Relaxed surfaces of Cs2Na2Si11SnAs10P2 (Pm)

Miller indices refer to the conventional cell with roughly a = 10.1 Å, b = 7.3 Å, c = 11.0 Å, beta = 106.7°. A slab's termination, or an adsorbate's site, needn't be the most stable one. Unless it was free, the lattice is the bulk crystal's, which may come from another functional.

A (001) slab (20 As, 4 Cs, 4 Na, 4 P, 22 Si and 2 Sn atoms), relaxed in r2SCAN with the first 24 atoms held:
56
Lattice="10.1016 0 0 0 14.6263 0 0 0 26.9257" pbc="T T F"
As 2.169 1.837 12.693
Si 5.972 1.828 12.716
As 2.169 5.477 12.693
Si 5.972 5.485 12.716
As 2.169 9.15 12.693
Si 5.972 9.141 12.716
As 2.169 12.79 12.693
Si 5.972 12.799 12.716
Si 8.99 0 13.06
Si 8.99 7.313 13.06
Si 8.995 3.657 13.273
Si 8.995 10.97 13.273
Si 1.113 0 13.782
Si 1.148 3.657 13.827
Si 1.113 7.313 13.782
Si 1.148 10.97 13.827
Si 4.108 1.813 14.112
Si 4.108 5.5 14.112
Si 4.108 9.126 14.112
Si 4.108 12.813 14.112
As 7.875 1.777 14.195
As 7.875 5.536 14.195
As 7.875 9.091 14.195
As 7.875 12.849 14.195
Na 7.106 3.657 8.206
As 9.051 1.671 9.301
As 9.051 5.642 9.301
Cs 2.279 7.376 9.432
As 9.132 8.976 9.352
As 9.132 12.964 9.352
Cs 2.279 14.563 9.432
Si 8.381 7.332 10.725
Sn 8.482 10.97 10.725
Si 8.381 14.607 10.725
Sn 8.619 3.657 10.792
As 5.96 -0.001 11.203
As 5.871 3.657 11.233
As 5.96 7.314 11.203
As 5.8 10.97 11.24
As 4.128 0.004 15.64
As 4.235 3.657 15.626
As 4.128 7.309 15.64
As 4.24 10.97 15.612
Si 1.725 0.023 16.029
Si 1.725 7.29 16.029
Si 1.863 10.97 16.049
Si 1.868 3.657 16.086
Cs 8.136 3.657 17.232
Cs 8.265 10.97 17.2
P 1.166 1.839 17.251
P 1.166 5.474 17.251
P 1.316 9.143 17.317
P 1.316 12.797 17.317
Na 3.202 0.391 18.427
Na 3.202 6.922 18.427
Na 3.204 10.97 18.478
